Y3CF5 (P-62m)

The formula and the starting structure were drawn at random, so another structure may well be more stable.

Method
VASP relaxed the cell in PBEsol, with PBE PAW potentials (C, F, Y_sv), a 520 eV cutoff, Gaussian smearing of 0.02 eV. That geometry also served for the hybrid HSE06@PBE (GPAW) and mBJ (VASP). A copy was also relaxed with the machine-learned potential PET-MAD-S 1.6.

Computing times, on virtual CPUs of a shared server
Method | k-points | One run
PBEsol (VASP) | 5×5×8 | not given
mBJ (VASP) | 5×5×8 | not given
HSE06@PBE (GPAW) | 3×3×4 | 2.1 min on 2 CPUs
PET-MAD-S 1.6 | n/a | under 1 s on 1 CPU
One run is the wall time to compute the 9-atom cell from scratch, at fixed geometry with those k-points, plus any analysis of its bands, orbitals and charges, which differs between methods.

A machine-learned potential finds that this structure, once disturbed, distorts and gains at least 200 meV per atom. The formation energy's elemental references include diamond-cubic C.

Structure
{"space_group": "P-62m (No. 189)", "abc_angstrom": [6.503, 6.503, 3.488], "angles": [90, 90, 120], "sites": [["C", "1a", 0, 0, 0], ["F", "3f", 0, 0.5016, 0], ["F", "2d", 0.3333, 0.6667, 0.5], ["Y", "3g", 0, 0.2982, 0.5]]}

Y has 2 C at 2.61 and 4 F at 2.19 to 2.29 Å.

Properties
Property | Method and value
Band gap (eV) | PBEsol gives 1.21, HSE06@PBE gives 2.22, mBJ gives 2.18
Formation energy (eV/atom) | PBEsol gives −2.875, PET-MAD-S 1.6 gives −3.167
Volume per atom (Å³) | PBEsol gives 14.20, PET-MAD-S 1.6 gives 14.36
Harmonic-mean electron mass (m_e) | PBEsol gives 0.589

In PBEsol the gap is indirect; the valence edge is mainly C p and Y d; the conduction edge is mainly Y d.

Stability
At 0 K, PET-MAD-S 1.6 finds it unstable against strain.